Relaxed surfaces of ScTe (P63/mmc)

Miller indices refer to the conventional cell with roughly a = 4.1 Å, c = 13.6 Å. A slab's termination, or an adsorbate's site, needn't be the most stable one. Unless it was free, the lattice is the bulk crystal's, which may come from another functional.

A (10-10) slab with H added as an adsorbate (1 H, 16 Sc and 16 Te atoms), relaxed in RPBE with the first 22 atoms held:
33
Lattice="8.3578 0 0 0 13.9123 0 0 0 23.3444" pbc="T T F"
Te 2.089 3.478 6.112
Te 6.268 3.478 6.112
Sc 0 1.859 7.542
Sc 4.179 1.859 7.542
Sc 0 5.097 7.542
Sc 4.179 5.097 7.542
Te 2.089 0 8.613
Te 6.268 0 8.613
Te 2.089 6.956 8.613
Te 6.268 6.956 8.613
Te 0 3.478 9.819
Te 4.179 3.478 9.819
Sc 0 8.613 9.819
Sc 4.179 8.613 9.819
Sc 0 12.256 9.819
Sc 4.179 12.256 9.819
Sc 2.089 1.656 11.025
Sc 6.268 1.656 11.025
Sc 2.089 5.3 11.025
Sc 6.268 5.3 11.025
Te 2.089 10.434 11.025
Te 6.268 10.434 11.025
H 2.087 3.478 12.016
Te 0.001 0.088 12.402
Te 4.18 0.088 12.403
Te 0.001 6.868 12.402
Te 4.18 6.868 12.403
Sc 2.09 8.793 13.296
Sc 6.269 8.798 13.293
Sc 2.09 12.075 13.296
Sc 6.269 12.071 13.293
Te 0.002 10.434 14.714
Te 4.179 10.434 14.715

A (10-10) slab with OH added as an adsorbate (1 H, 1 O, 16 Sc and 16 Te atoms), relaxed in RPBE with the first 22 atoms held:
34
Lattice="8.3578 0 0 0 13.9123 0 0 0 23.3444" pbc="T T F"
Te 2.089 3.478 6.112
Te 6.268 3.478 6.112
Sc 0 1.859 7.542
Sc 4.179 1.859 7.542
Sc 0 5.097 7.542
Sc 4.179 5.097 7.542
Te 2.089 0 8.613
Te 6.268 0 8.613
Te 2.089 6.956 8.613
Te 6.268 6.956 8.613
Te 0 3.478 9.819
Te 4.179 3.478 9.819
Sc 0 8.613 9.819
Sc 4.179 8.613 9.819
Sc 0 12.256 9.819
Sc 4.179 12.256 9.819
Sc 2.089 1.656 11.025
Sc 6.268 1.656 11.025
Sc 2.089 5.3 11.025
Sc 6.268 5.3 11.025
Te 2.089 10.434 11.025
Te 6.268 10.434 11.025
O 2.106 3.479 12.253
Te 4.188 0.066 12.397
Te 8.352 0.08 12.41
Te 4.188 6.891 12.397
Te 8.352 6.876 12.41
H 1.612 3.48 13.089
Sc 2.09 8.798 13.303
Sc 6.273 8.811 13.312
Sc 2.09 12.07 13.302
Sc 6.273 12.058 13.312
Te 0.008 10.434 14.732
Te 4.176 10.434 14.729

A (10-10) slab with OH added as an adsorbate (1 H, 1 O, 16 Sc and 16 Te atoms), relaxed in RPBE with the first 22 atoms held:
34
Lattice="8.3578 0 0 0 13.9123 0 0 0 23.3444" pbc="T T F"
Te 2.089 3.478 6.112
Te 6.268 3.478 6.112
Sc 0 1.859 7.542
Sc 4.179 1.859 7.542
Sc 0 5.097 7.542
Sc 4.179 5.097 7.542
Te 2.089 0 8.613
Te 6.268 0 8.613
Te 2.089 6.956 8.613
Te 6.268 6.956 8.613
Te 0 3.478 9.819
Te 4.179 3.478 9.819
Sc 0 8.613 9.819
Sc 4.179 8.613 9.819
Sc 0 12.256 9.819
Sc 4.179 12.256 9.819
Sc 2.089 1.656 11.025
Sc 6.268 1.656 11.025
Sc 2.089 5.3 11.025
Sc 6.268 5.3 11.025
Te 2.089 10.434 11.025
Te 6.268 10.434 11.025
Te 0.009 0.136 12.415
Te 4.17 0.136 12.415
Te 4.189 6.922 12.377
Te 8.348 6.921 12.376
Sc 6.269 8.847 13.334
Sc 2.089 12.104 13.274
Sc 6.268 12.132 13.256
Sc 2.088 8.612 13.82
Te 4.221 10.561 14.713
Te 8.315 10.562 14.713
O 2.088 7.651 15.425
H 2.097 7.728 16.386

A (10-12) slab with H added as an adsorbate (1 H, 24 Sc and 24 Te atoms), relaxed in RPBE with the first 32 atoms held:
49
Lattice="8.3578 0 0 0 15.6825 0 0 0 24.9904" pbc="T T F"
Sc 0 3.151 6.863
Sc 4.179 3.151 6.863
Te 0 0.436 7.411
Te 4.179 0.436 7.411
Te 2.089 4.809 7.718
Te 6.268 4.809 7.718
Te 0 12.143 7.79
Te 4.179 12.143 7.79
Sc 2.089 14.134 8.204
Sc 6.268 14.134 8.204
Te 0 8.168 8.539
Te 4.179 8.168 8.539
Sc 2.089 10.192 8.537
Sc 6.268 10.192 8.537
Sc 2.089 1.989 9.161
Sc 6.268 1.989 9.161
Sc 0 5.358 9.641
Sc 4.179 5.358 9.641
Sc 0 12.771 10.919
Sc 4.179 12.771 10.919
Te 2.089 14.973 10.899
Te 6.268 14.973 10.899
Te 0 2.83 11.245
Te 4.179 2.83 11.245
Te 2.089 10.672 11.245
Te 6.268 10.672 11.245
Te 2.089 6.37 11.591
Te 6.268 6.37 11.591
Sc 0 8.572 11.572
Sc 4.179 8.572 11.572
Sc 0 0.303 12.849
Sc 4.179 0.303 12.849
Sc 6.268 3.768 13.222
Sc 2.089 3.578 13.32
Sc 6.268 11.125 13.953
Sc 2.089 11.164 13.956
Te 4.206 13.175 13.953
Te 8.331 13.175 13.953
Sc 2.089 7.177 14.284
Sc 6.268 7.169 14.296
Te 2.089 0.646 14.669
Te 0.005 9.18 14.698
Te 4.174 9.18 14.698
Te 6.268 1.312 14.949
Te 0.007 5.166 15.011
Te 4.171 5.166 15.011
Sc 0.498 2.543 15.911
Sc 3.681 2.543 15.911
H 2.089 2.633 17.187

A (10-12) slab with H added as an adsorbate (1 H, 24 Sc and 24 Te atoms), relaxed in RPBE with the first 32 atoms held:
49
Lattice="8.3578 0 0 0 15.6825 0 0 0 24.9904" pbc="T T F"
Sc 0 3.151 6.863
Sc 4.179 3.151 6.863
Te 0 0.436 7.411
Te 4.179 0.436 7.411
Te 2.089 4.809 7.718
Te 6.268 4.809 7.718
Te 0 12.143 7.79
Te 4.179 12.143 7.79
Sc 2.089 14.134 8.204
Sc 6.268 14.134 8.204
Te 0 8.168 8.539
Te 4.179 8.168 8.539
Sc 2.089 10.192 8.537
Sc 6.268 10.192 8.537
Sc 2.089 1.989 9.161
Sc 6.268 1.989 9.161
Sc 0 5.358 9.641
Sc 4.179 5.358 9.641
Sc 0 12.771 10.919
Sc 4.179 12.771 10.919
Te 2.089 14.973 10.899
Te 6.268 14.973 10.899
Te 0 2.83 11.245
Te 4.179 2.83 11.245
Te 2.089 10.672 11.245
Te 6.268 10.672 11.245
Te 2.089 6.37 11.591
Te 6.268 6.37 11.591
Sc 0 8.572 11.572
Sc 4.179 8.572 11.572
Sc 0 0.303 12.849
Sc 4.179 0.303 12.849
Sc 2.089 3.875 13.095
Sc 6.268 3.756 13.236
Te 4.229 13.131 13.913
Te 8.308 13.131 13.913
Sc 6.268 11.082 13.954
Sc 2.089 11.16 13.952
Sc 2.089 7.172 14.315
Sc 6.268 7.182 14.296
Te 0.016 9.175 14.705
Te 4.162 9.175 14.705
Te 6.268 1.07 14.783
H 2.089 3.205 14.94
Te 2.089 0.153 15.128
Te 4.223 5.198 15.079
Te 8.314 5.198 15.079
Sc 0.361 2.395 15.355
Sc 3.818 2.395 15.355

A (10-12) slab with OH added as an adsorbate (1 H, 1 O, 24 Sc and 24 Te atoms), relaxed in RPBE with the first 32 atoms held:
50
Lattice="8.3578 0 0 0 15.6825 0 0 0 24.9904" pbc="T T F"
Sc 0 3.151 6.863
Sc 4.179 3.151 6.863
Te 0 0.436 7.411
Te 4.179 0.436 7.411
Te 2.089 4.809 7.718
Te 6.268 4.809 7.718
Te 0 12.143 7.79
Te 4.179 12.143 7.79
Sc 2.089 14.134 8.204
Sc 6.268 14.134 8.204
Te 0 8.168 8.539
Te 4.179 8.168 8.539
Sc 2.089 10.192 8.537
Sc 6.268 10.192 8.537
Sc 2.089 1.989 9.161
Sc 6.268 1.989 9.161
Sc 0 5.358 9.641
Sc 4.179 5.358 9.641
Sc 0 12.771 10.919
Sc 4.179 12.771 10.919
Te 2.089 14.973 10.899
Te 6.268 14.973 10.899
Te 0 2.83 11.245
Te 4.179 2.83 11.245
Te 2.089 10.672 11.245
Te 6.268 10.672 11.245
Te 2.089 6.37 11.591
Te 6.268 6.37 11.591
Sc 0 8.572 11.572
Sc 4.179 8.572 11.572
Sc 0 0.303 12.849
Sc 4.179 0.303 12.849
Sc 1.975 3.724 13.294
Sc 6.384 3.726 13.293
Sc 2.084 11.16 13.954
Sc 6.274 11.159 13.954
Te -0.001 13.195 13.962
Te 4.179 13.187 13.955
Sc 2.124 7.187 14.292
Sc 6.234 7.187 14.292
Te 0 9.177 14.674
Te 4.179 9.207 14.716
Te 2.119 0.974 14.751
Te 6.238 0.985 14.754
Te 4.179 5.097 14.944
Te 0 5.25 15.114
Sc 0.005 2.532 15.693
Sc 4.17 2.489 16.075
O 4.159 2.39 17.955
H 4.142 2.416 18.916

A (10-12) slab with OH added as an adsorbate (1 H, 1 O, 24 Sc and 24 Te atoms), relaxed in RPBE with the first 32 atoms held:
50
Lattice="8.3578 0 0 0 15.6825 0 0 0 24.9904" pbc="T T F"
Sc 0 3.151 6.863
Sc 4.179 3.151 6.863
Te 0 0.436 7.411
Te 4.179 0.436 7.411
Te 2.089 4.809 7.718
Te 6.268 4.809 7.718
Te 0 12.143 7.79
Te 4.179 12.143 7.79
Sc 2.089 14.134 8.204
Sc 6.268 14.134 8.204
Te 0 8.168 8.539
Te 4.179 8.168 8.539
Sc 2.089 10.192 8.537
Sc 6.268 10.192 8.537
Sc 2.089 1.989 9.161
Sc 6.268 1.989 9.161
Sc 0 5.358 9.641
Sc 4.179 5.358 9.641
Sc 0 12.771 10.919
Sc 4.179 12.771 10.919
Te 2.089 14.973 10.899
Te 6.268 14.973 10.899
Te 0 2.83 11.245
Te 4.179 2.83 11.245
Te 2.089 10.672 11.245
Te 6.268 10.672 11.245
Te 2.089 6.37 11.591
Te 6.268 6.37 11.591
Sc 0 8.572 11.572
Sc 4.179 8.572 11.572
Sc 0 0.303 12.849
Sc 4.179 0.303 12.849
Sc 6.268 3.78 13.196
Sc 2.089 3.617 13.302
Sc 6.268 11.131 13.952
Sc 2.089 11.176 13.953
Te 4.208 13.183 13.957
Te 8.329 13.183 13.957
Sc 2.089 7.187 14.281
Sc 6.268 7.192 14.289
Te 2.089 0.65 14.672
Te 0.008 9.193 14.703
Te 4.171 9.193 14.703
Te 6.268 1.345 14.961
Te 0.001 5.185 15.01
Te 4.178 5.185 15.01
Sc 0.513 2.567 15.928
Sc 3.666 2.567 15.928
O 2.089 2.789 17.353
H 2.089 3.493 18.02

A (10-12) slab (24 Sc and 24 Te atoms), relaxed in RPBE with the first 32 atoms held:
48
Lattice="8.3578 0 0 0 15.6825 0 0 0 24.9904" pbc="T T F"
Sc 0 3.151 6.863
Sc 4.179 3.151 6.863
Te 0 0.436 7.411
Te 4.179 0.436 7.411
Te 2.089 4.809 7.718
Te 6.268 4.809 7.718
Te 0 12.143 7.79
Te 4.179 12.143 7.79
Sc 2.089 14.134 8.204
Sc 6.268 14.134 8.204
Te 0 8.168 8.539
Te 4.179 8.168 8.539
Sc 2.089 10.192 8.537
Sc 6.268 10.192 8.537
Sc 2.089 1.989 9.161
Sc 6.268 1.989 9.161
Sc 0 5.358 9.641
Sc 4.179 5.358 9.641
Sc 0 12.771 10.919
Sc 4.179 12.771 10.919
Te 2.089 14.973 10.899
Te 6.268 14.973 10.899
Te 0 2.83 11.245
Te 4.179 2.83 11.245
Te 2.089 10.672 11.245
Te 6.268 10.672 11.245
Te 2.089 6.37 11.591
Te 6.268 6.37 11.591
Sc 0 8.572 11.572
Sc 4.179 8.572 11.572
Sc 0 0.303 12.849
Sc 4.179 0.303 12.849
Sc 2.089 3.622 13.31
Sc 6.268 3.745 13.279
Te 4.205 13.171 13.948
Te 8.332 13.171 13.948
Sc 6.268 11.126 13.952
Sc 2.089 11.168 13.953
Sc 2.089 7.201 14.285
Sc 6.268 7.2 14.291
Te 0.008 9.196 14.699
Te 4.171 9.196 14.699
Te 2.089 0.609 14.762
Te 6.268 1.118 14.835
Te 4.187 5.22 15.068
Te 8.349 5.22 15.068
Sc 0.275 2.516 15.667
Sc 3.904 2.516 15.667

A (10-10) slab (12 Sc and 12 Te atoms), relaxed in r2SCAN+rVV10:
24
Lattice="4.1125 0 0 0 13.696 0 0 0 26.7716" pbc="T T F"
Te 2.056 3.424 7.565
Sc 0 1.81 8.93
Sc 0 5.038 8.93
Te 2.056 6.997 9.635
Te 2.056 13.547 9.635
Sc 0 8.403 11.124
Sc 0 12.141 11.124
Te 0 3.424 11.237
Te 2.056 10.272 12.134
Sc 2.056 1.577 12.196
Sc 2.056 5.271 12.196
Te 0 0 13.386
Te 0 6.848 13.386
Te 2.056 3.424 14.637
Sc 2.056 8.425 14.576
Sc 2.056 12.119 14.576
Te 0 10.272 15.535
Sc 0 1.555 15.648
Sc 0 5.293 15.648
Te 2.056 0.149 17.137
Te 2.056 6.699 17.137
Sc 0 8.658 17.842
Sc 0 11.886 17.842
Te 2.056 10.272 19.207

A (10-14) slab (20 Sc and 20 Te atoms), relaxed in r2SCAN+rVV10:
40
Lattice="4.1125 0 0 0 19.7618 0 0 0 26.4188" pbc="T T F"
Te 0 5.303 7.386
Te 0 9.448 7.863
Sc 0 2.421 8.105
Sc 2.056 7.318 8.084
Te 0 19.319 8.067
Sc 2.056 11.332 8.789
Te 0 13.59 8.865
Sc 0 16.566 8.974
Te 2.056 2.875 9.974
Sc 2.056 19.682 10.176
Sc 0 5.005 10.306
Te 2.056 7.003 10.843
Sc 0 9.075 10.838
Te 2.056 16.857 10.797
Sc 2.056 13.987 11.026
Te 2.056 11.055 11.581
Te 0 0.286 12.388
Sc 0 17.137 12.733
Sc 2.056 2.375 12.824
Te 0 4.357 13.209
Te 0 14.238 13.209
Sc 2.056 6.34 13.595
Sc 0 11.34 13.685
Te 0 8.429 14.031
Te 2.056 17.421 14.838
Sc 2.056 14.489 15.393
Te 2.056 1.711 15.576
Te 2.056 11.62 15.622
Sc 0 19.402 15.581
Sc 0 3.709 16.113
Sc 2.056 8.794 16.243
Te 2.056 5.839 16.445
Sc 0 11.91 17.445
Te 0 14.886 17.554
Sc 2.056 17.145 17.629
Sc 2.056 1.397 18.335
Sc 0 6.293 18.314
Te 0 9.157 18.352
Te 0 19.028 18.556
Te 0 3.411 19.033

A (10-11) slab (12 Sc and 12 Te atoms), relaxed in r2SCAN+rVV10 with the first 9 atoms held:
24
Lattice="4.1125 0 0 2.0562 14.1515 0 0 0 26.5128" pbc="T T F"
Sc 4.112 10.482 11.471
Te 2.056 8.448 12.169
Te 4.112 4.835 12.456
Te 2.056 1.222 12.744
Sc 2.056 13.34 13.441
Sc 2.056 6.115 14.016
Te 4.112 11.463 14.18
Sc 4.112 2.659 14.344
Sc 2.056 9.585 14.918
Sc 4.112 4.477 8.255
Te 2.056 6.336 8.766
Te 4.112 1.865 9.187
Sc 2.056 0.024 10.248
Te 2.056 12.192 10.465
Sc 2.056 3.643 10.624
Sc 4.112 6.956 10.664
Te 4.112 7.603 15.448
Te 2.056 3.873 16.024
Te 4.112 0.337 16.204
Sc 4.112 12.526 16.692
Sc 4.112 5.489 17.288
Te 2.056 10.704 17.799
Sc 4.112 8.621 18.068
Te 2.056 6.737 19.018

A (20-21) slab (24 Sc and 24 Te atoms), relaxed in r2SCAN+rVV10 with the first 21 atoms held:
48
Lattice="4.1125 0 0 2.0562 27.6226 0 0 0 27.5555" pbc="T T F"
Sc 4.112 7.796 11.634
Sc 2.056 0.852 11.928
Te 2.056 19.913 12.012
Sc 4.112 11.352 12.096
Sc 2.056 4.408 12.39
Te 4.112 16.365 12.748
Te 2.056 26.704 12.895
Te 2.056 9.421 13.042
Sc 4.112 21.378 13.399
Sc 2.056 14.434 13.694
Te 4.112 5.872 13.778
Sc 4.112 24.934 13.862
Sc 2.056 17.99 14.156
Te 2.056 2.324 14.514
Te 4.112 12.663 14.661
Te 2.056 23.003 14.808
Sc 2.056 7.337 15.165
Sc 4.112 0.393 15.46
Te 4.112 19.454 15.544
Sc 2.056 10.893 15.628
Sc 4.112 3.949 15.922
Te 2.056 3.206 7.531
Sc 4.112 1.431 8.68
Sc 4.112 4.647 9.079
Te 2.056 16.817 9.174
Te 4.112 27.027 9.186
Sc 2.056 21.791 9.99
Te 2.056 6.487 10.062
Sc 4.112 15.033 10.308
Sc 2.056 25.388 10.455
Sc 4.112 18.429 10.578
Te 2.056 13.016 10.886
Te 4.112 2.759 11.155
Te 4.112 23.429 11.265
Te 2.056 15.9 16.294
Te 4.112 8.983 16.406
Te 4.112 26.373 16.662
Sc 4.112 13.94 17.106
Sc 2.056 20.924 17.083
Sc 2.056 24.366 17.233
Te 2.056 5.255 17.492
Sc 4.112 17.617 17.657
Te 2.056 12.32 18.381
Te 4.112 22.623 18.373
Sc 4.112 7.089 18.48
Sc 4.112 10.296 18.89
Te 2.056 18.874 19.146
Te 2.056 8.521 20.033

A (10-13) slab (32 Sc and 32 Te atoms), relaxed in r2SCAN+rVV10 with the first 22 atoms held:
64
Lattice="8.2249 0 0 2.0562 17.3706 0 0 0 26.1323" pbc="T T F"
Te 4.112 14.959 11.027
Te 8.225 14.959 11.027
Sc 4.112 3.765 11.329
Sc 8.225 3.765 11.329
Te 4.112 1.018 12.197
Te 8.225 1.018 12.197
Sc 2.056 15.642 13.066
Sc 6.169 15.642 13.066
Te 2.056 4.448 13.367
Te 6.169 4.448 13.367
Sc 4.112 6.592 13.534
Sc 8.225 6.592 13.534
Te 2.056 8.608 13.601
Te 6.169 8.608 13.601
Sc 4.112 10.624 13.669
Sc 8.225 10.624 13.669
Te 2.056 12.768 13.835
Te 6.169 12.768 13.835
Sc 2.056 1.574 14.137
Sc 6.169 1.574 14.137
Te 4.112 16.198 15.005
Te 8.225 16.198 15.005
Te 6.159 12.841 7.585
Te 2.064 12.935 7.646
Te 2.04 8.76 7.693
Te 6.185 8.759 7.689
Sc 8.225 2.703 7.867
Sc 4.101 10.812 8.101
Sc 8.237 10.849 8.092
Te 6.172 17.039 8.134
Te 2.055 17.121 8.057
Sc 4.204 14.888 8.245
Sc 8.131 14.873 8.245
Sc 1.716 5.971 8.616
Sc 6.508 5.978 8.613
Te 2.214 3.233 9.314
Te 6.012 3.237 9.314
Sc 2.039 0.457 10.135
Sc 6.186 0.459 10.135
Te 4.11 6.597 10.457
Sc 6.099 8.774 10.649
Sc 6.191 12.894 10.603
Te 8.225 6.697 10.703
Sc 2.126 8.784 10.659
Sc 2.033 12.866 10.668
Te 8.214 10.8 10.859
Te 4.123 10.878 10.867
Sc 4.174 13.468 15.998
Sc 8.165 13.464 15.996
Sc 2.015 4.481 16.137
Sc 6.207 4.452 16.139
Te 4.107 2.345 16.312
Te 8.229 2.259 16.311
Sc 2.075 8.362 16.336
Sc 6.148 8.466 16.338
Te 4.132 6.396 16.664
Te 8.203 6.442 16.699
Te 4.035 10.523 16.712
Te 8.304 10.51 16.703
Sc 6.168 16.875 16.686
Sc 2.057 16.7 16.763
Te 2.056 14.127 17.909
Sc 6.179 11.74 17.987
Te 6.169 14.447 18.043

A (20-23) slab (44 Sc and 44 Te atoms), relaxed in r2SCAN+rVV10 with the first 24 atoms held:
88
Lattice="4.1125 0 0 2.0562 29.402 0 0 0 34.9861" pbc="T T F"
Sc 2.056 8.22 15.469
Te 2.056 28.278 15.647
Sc 2.056 15.463 15.745
Te 2.056 2.497 15.785
Sc 4.112 18.933 15.824
Te 4.112 6.119 15.923
Sc 4.112 26.176 16.101
Te 2.056 24.225 16.614
Sc 4.112 22.274 17.128
Te 2.056 12.93 17.306
Sc 2.056 0.115 17.404
Te 4.112 16.551 17.444
Sc 4.112 3.585 17.483
Te 2.056 20.172 17.582
Sc 4.112 10.828 17.76
Te 2.056 8.877 18.273
Sc 4.112 6.926 18.787
Te 4.112 26.984 18.965
Te 4.112 1.203 19.103
Sc 4.112 14.169 19.063
Sc 2.056 17.639 19.142
Te 2.056 4.824 19.241
Sc 2.056 24.882 19.419
Te 4.112 22.931 19.932
Sc 4.112 3.907 8.186
Te 4.112 1.212 8.868
Te 2.056 5.676 8.99
Te 2.056 26.629 9.613
Sc 2.056 17.779 9.831
Sc 4.112 28.658 9.768
Sc 2.056 2.862 10.451
Te 2.056 15.129 10.559
Te 4.112 19.468 10.616
Sc 4.112 24.876 10.712
Te 2.056 22.836 10.918
Sc 4.112 5.989 10.962
Te 2.056 11.178 11.232
Sc 4.112 13.187 11.443
Sc 4.112 16.769 12.167
Te 2.056 0.268 12.357
Sc 4.112 9.529 12.357
Sc 2.056 20.263 12.441
Te 4.112 3.638 12.459
Sc 2.056 27.546 12.509
Te 2.056 7.405 12.597
Te 4.112 25.64 13.358
Sc 2.056 23.598 13.725
Te 4.112 14.273 14.014
Sc 2.056 4.899 14.133
Sc 2.056 12.132 14.143
Te 2.056 17.823 14.054
Sc 4.112 1.355 14.186
Te 4.112 21.484 14.249
Te 4.112 10.247 15.018
Sc 2.056 20.958 20.352
Te 4.112 11.632 20.644
Sc 2.056 2.304 20.757
Te 2.056 15.23 20.764
Sc 2.056 28.223 20.766
Te 4.112 18.883 20.901
Sc 2.056 9.526 21.176
Te 4.112 7.5 21.526
Te 2.056 25.7 22.299
Sc 2.056 5.61 22.366
Sc 2.056 12.876 22.43
Sc 4.112 16.299 22.447
Te 4.112 3.478 22.517
Te 4.112 29.37 22.499
Sc 4.112 23.606 22.819
Te 2.056 21.6 23.109
Sc 4.112 19.759 23.919
Te 2.056 10.367 23.972
Te 2.056 17.683 24.025
Sc 4.112 26.929 24.106
Sc 4.112 8.328 24.158
Te 4.112 13.883 24.227
Sc 4.112 0.994 24.392
Sc 4.112 4.578 25.083
Te 2.056 6.59 25.253
Sc 2.056 15.376 25.628
Te 4.112 24.345 25.631
Sc 2.056 22.311 25.777
Te 2.056 27.705 25.939
Te 2.056 2.648 25.989
Sc 2.056 18.427 26.741
Sc 4.112 29.399 26.723
Te 4.112 20.506 26.842
Te 4.112 16.422 27.465

A (10-12) slab (16 Sc and 16 Te atoms), relaxed in r2SCAN+rVV10 with the first 14 atoms held:
32
Lattice="4.1125 0 0 0 15.4375 0 0 0 27.9908" pbc="T T F"
Te 2.056 14.641 11.889
Sc 0 12.502 12.115
Te 0 2.789 12.416
Te 2.056 10.508 12.416
Sc 0 8.513 12.716
Te 2.056 6.374 12.942
Sc 0 0.246 13.769
Sc 2.056 3.688 14.221
Te 0 12.998 15.049
Sc 2.056 10.859 15.275
Te 2.056 1.146 15.575
Te 0 8.864 15.575
Sc 2.056 6.87 15.876
Te 0 4.731 16.102
Sc 0 3.15 8.194
Te 0 0.443 8.595
Te 0 11.904 8.987
Te 2.056 4.735 9.146
Sc 2.056 13.872 9.238
Sc 2.056 10.02 9.723
Te 0 8.01 9.787
Sc 2.056 1.902 10.422
Sc 0 5.341 11.032
Sc 2.056 14.031 16.959
Sc 0 2.032 17.569
Te 2.056 11.362 18.204
Sc 0 9.352 18.268
Sc 0 5.5 18.753
Te 0 14.637 18.845
Te 2.056 7.468 19.004
Te 2.056 3.492 19.395
Sc 2.056 0.785 19.797

A (20-25) slab (28 Sc and 28 Te atoms), relaxed in r2SCAN+rVV10 with the first 23 atoms held:
56
Lattice="4.1125 0 0 2.0562 32.6715 0 0 0 26.1336" pbc="T T F"
Sc 4.112 4.521 11.219
Te 4.112 31.013 11.449
Sc 2.056 28.863 11.468
Te 4.112 26.848 11.574
Te 4.112 22.683 11.698
Sc 2.056 24.833 11.68
Sc 2.056 16.504 11.929
Te 4.112 1.859 12.32
Sc 4.112 19.886 12.712
Te 2.056 13.706 12.942
Sc 4.112 11.556 12.96
Te 2.056 9.542 13.067
Te 2.056 5.377 13.191
Sc 4.112 7.527 13.173
Sc 2.056 31.869 13.422
Te 4.112 17.224 13.813
Sc 2.056 2.58 14.205
Te 2.056 29.072 14.435
Sc 4.112 26.921 14.453
Te 2.056 24.907 14.56
Te 2.056 20.742 14.684
Sc 4.112 22.892 14.666
Sc 4.112 14.563 14.915
Sc 4.112 2.614 8.162
Te 2.056 28.487 8.328
Te 2.056 32.532 8.276
Te 2.056 24.442 8.676
Sc 4.112 30.459 8.73
Sc 4.112 26.491 8.846
Sc 4.112 18.796 9.09
Te 2.056 4.126 9.263
Te 4.112 11.527 9.846
Te 4.112 15.772 9.795
Sc 2.056 21.715 9.755
Sc 2.056 1.157 10.217
Te 4.112 7.399 10.199
Sc 2.056 13.608 10.151
Sc 2.056 9.428 10.343
Te 2.056 19.138 10.926
Te 4.112 32.551 15.205
Sc 2.056 9.695 15.788
Te 4.112 11.716 15.927
Sc 2.056 17.903 15.918
Sc 2.056 5.608 15.957
Te 4.112 3.469 16.318
Te 4.112 7.639 16.302
Sc 4.112 29.985 16.55
Sc 4.112 0.603 16.887
Te 2.056 14.945 16.869
Sc 2.056 25.193 17.292
Sc 2.056 21.245 17.409
Te 4.112 27.209 17.445
Te 4.112 23.207 17.807
Te 4.112 19.182 17.857
Sc 4.112 16.435 17.985
Te 2.056 30.879 18.363

A (11-24) slab (24 Sc and 24 Te atoms), relaxed in r2SCAN+rVV10:
48
Lattice="7.123 0 0 0 15.9759 0 0 0 25.56" pbc="T T F"
Te 3.708 4.377 8.007
Te 3.415 12.365 8.007
Sc 2.752 6.906 8.06
Sc 4.371 14.894 8.06
Te 2.345 0.75 8.309
Te 4.778 8.737 8.309
Sc 5.568 6.104 9.471
Sc 1.554 14.092 9.471
Sc 4.732 2.25 9.553
Sc 2.391 10.238 9.553
Te 0.055 3.749 9.95
Te 7.068 11.737 9.95
Te 1.089 7.666 10.151
Te 6.034 15.654 10.151
Sc 2.578 5.136 10.779
Sc 4.545 13.124 10.779
Sc 1.202 1.29 10.953
Sc 5.921 9.278 10.953
Te 3.502 2.637 12.005
Te 3.621 10.624 12.005
Te 4.702 6.766 12.072
Te 2.421 14.754 12.072
Sc 5.856 4.129 12.621
Sc 1.267 12.117 12.621
Sc 4.828 0.203 12.939
Sc 2.295 8.191 12.939
Te 1.141 5.553 13.488
Te 5.982 13.541 13.488
Te 0.06 1.695 13.555
Te 7.063 9.683 13.555
Sc 2.359 3.041 14.607
Sc 4.764 11.029 14.607
Sc 6.14 7.183 14.781
Sc 0.983 15.171 14.781
Te 4.651 4.653 15.409
Te 2.472 12.641 15.409
Te 3.507 0.582 15.61
Te 3.616 8.57 15.61
Sc 5.953 2.081 16.007
Sc 1.17 10.069 16.007
Sc 2.007 6.216 16.089
Sc 5.116 14.204 16.089
Te 1.217 3.582 17.251
Te 5.906 11.57 17.251
Sc 6.314 5.413 17.5
Sc 0.809 13.401 17.5
Te 0.147 7.942 17.553
Te 6.976 15.93 17.553

A (11-24) slab (36 Sc and 36 Te atoms), relaxed in r2SCAN+rVV10:
72
Lattice="7.123 0 0 0 15.9759 0 0 0 30.8484" pbc="T T F"
Te 3.708 4.4 8.007
Sc 2.743 6.931 8.036
Te 3.415 12.387 8.007
Sc 4.38 14.919 8.036
Te 2.339 0.759 8.328
Te 4.784 8.746 8.328
Sc 5.605 6.115 9.419
Sc 1.518 14.103 9.419
Sc 4.713 2.239 9.539
Sc 2.41 10.227 9.539
Te 0.047 3.73 9.957
Te 7.076 11.718 9.957
Te 1.067 7.676 10.127
Te 6.056 15.664 10.127
Sc 2.532 5.154 10.752
Sc 4.591 13.142 10.752
Sc 1.222 1.295 11.008
Sc 5.901 9.283 11.008
Te 3.519 2.712 11.997
Te 4.69 6.73 11.999
Te 3.604 10.699 11.997
Te 2.433 14.718 11.999
Sc 5.929 4.135 12.647
Sc 1.194 12.122 12.647
Sc 4.826 0.25 12.815
Sc 2.297 8.237 12.815
Te 0.041 1.684 13.636
Te 1.193 5.61 13.581
Te 7.082 9.671 13.636
Te 5.93 13.598 13.581
Sc 2.376 3.062 14.603
Sc 5.984 7.164 14.614
Sc 4.747 11.05 14.603
Sc 1.139 15.152 14.614
Te 3.561 0.578 15.424
Te 4.796 4.572 15.424
Te 3.561 8.566 15.424
Te 2.327 12.56 15.424
Sc 5.984 1.979 16.234
Sc 2.376 6.081 16.246
Sc 1.139 9.967 16.234
Sc 4.747 14.069 16.246
Te 0.041 7.46 17.213
Te 7.082 15.448 17.213
Te 1.193 3.533 17.267
Te 5.93 11.521 17.267
Sc 2.297 0.906 18.033
Sc 4.826 8.894 18.033
Sc 5.929 5.009 18.202
Sc 1.194 12.997 18.202
Te 4.69 2.414 18.849
Te 2.433 10.401 18.849
Te 3.519 6.432 18.851
Te 3.604 14.42 18.851
Sc 1.222 7.848 19.841
Sc 5.901 15.836 19.841
Sc 2.532 3.989 20.096
Sc 4.591 11.977 20.096
Te 1.067 1.467 20.722
Te 6.056 9.455 20.722
Te 0.047 5.413 20.892
Te 7.076 13.401 20.892
Sc 4.713 6.904 21.309
Sc 2.41 14.892 21.309
Sc 5.605 3.028 21.429
Sc 1.518 11.016 21.429
Te 4.784 0.397 22.52
Te 2.339 8.385 22.52
Sc 2.743 2.213 22.812
Te 3.708 4.744 22.841
Sc 4.38 10.201 22.812
Te 3.415 12.732 22.841
